Computed properties of Sc2AsS (P63/mmc)

Sc2AsS was built from Sc2AsTe (P63/mmc; itself a constructed crystal) by replacing Te by S.

Structure relaxed by r2SCAN in our DFT code. Relaxed separately: PBEsol (our DFT code) and the machine-learned potential PET-OMat-S.

Computing times, on virtual CPUs of a shared AMD EPYC server
Method | k-points | One run
r2SCAN (our DFT code) | 12×12×3 | 33 s on 1 CPU
PBEsol (our DFT code) | 12×12×3 | 20 s on 1 CPU
MN15-L (VASP) | 12×12×3 | not given
SCAN (VASP) | 12×12×3 | not given
HSE06 (our DFT code) | 10×10×3 | 54 s on 6 CPUs
HISS (our DFT code) | 10×10×3 | 45 s on 6 CPUs
PET-OMat-S | n/a | under 1 s on 1 CPU
One run is the wall time to compute the 8-atom cell from scratch, at fixed geometry with those k-points, plus any analysis of its bands, orbitals and charges, which differs between methods.

The formation energy's elemental references include the S8 molecule. The resistivity is only the part that phonons cause in a perfect, ordered crystal, by the Boltzmann equation with harmonic phonons and no thermal expansion. In tests, half of 74 compounds measured 1.1 to 2 times r2SCAN's value, or 1.2 to 2.1 times PBEsol's, in part from their defects. A quarter measured more, carbides often several times as much, and a few about a third less than was computed. The mean over directions is the inverse of the mean conductivity, and is near a polycrystal's value. The density of states is a broadened average over interpolated bands, and can be 20% or more from the value at the Fermi level itself.

The crystal is hexagonal (P63/mmc). Its primitive cell in fractional coordinates:
a, b, c = 3.758, 3.758, 12.697 Å; α, β, γ = 90°, 90°, 120°
Sc 0.3333 0.6667 0.6207
Sc 0.6667 0.3333 0.3793
Sc 0.6667 0.3333 0.1207
Sc 0.3333 0.6667 0.8793
As 0 0 0
As 0 0 0.5
S 0.3333 0.6667 0.25
S 0.6667 0.3333 0.75

Property | r2SCAN | PBEsol | PET-OMat-S
Formation energy (eV/atom) | −1.876 | −1.705 | −1.610
Volume per atom (Å³) | 19.41 | 18.73 | 19.55
Resistivity from phonons at 300 K (mean over directions), in μΩ cm | 24.4 | 22.7 | n/a
Bulk modulus (GPa) | n/a | 98 | 90
Density of states at E_F (states/eV per atom) | 0.45 | 0.44 | n/a

It has no band gap in r2SCAN, and the states at the Fermi level are mainly Sc d. It has none in HSE06 or HISS either.

At 0 K, r2SCAN finds no imaginary vibration in a supercell of 256 atoms.